Relaxed crystal structures

FeCoIrPt (P4/mmm), relaxed in r2SCAN:
{"group": "P4/mmm", "cell": {"a": 3.863, "c": 7.146}, "sites": [["Fe", "2g", 0, 0, 0.2412], ["Co", "2h", 0.5, 0.5, 0.2446], ["Ir", "2f", 0, 0.5, 0], ["Pt", "2e", 0, 0.5, 0.5]]}

MnFe2CoPt4 (P4/mmm), relaxed in r2SCAN:
{"group": "P4/mmm", "cell": {"a": 3.915, "c": 7.322}, "sites": [["Fe", "1a", 0, 0, 0], ["Fe", "1c", 0.5, 0.5, 0], ["Mn", "1b", 0, 0, 0.5], ["Co", "1d", 0.5, 0.5, 0.5], ["Pt", "4i", 0, 0.5, 0.248]]}
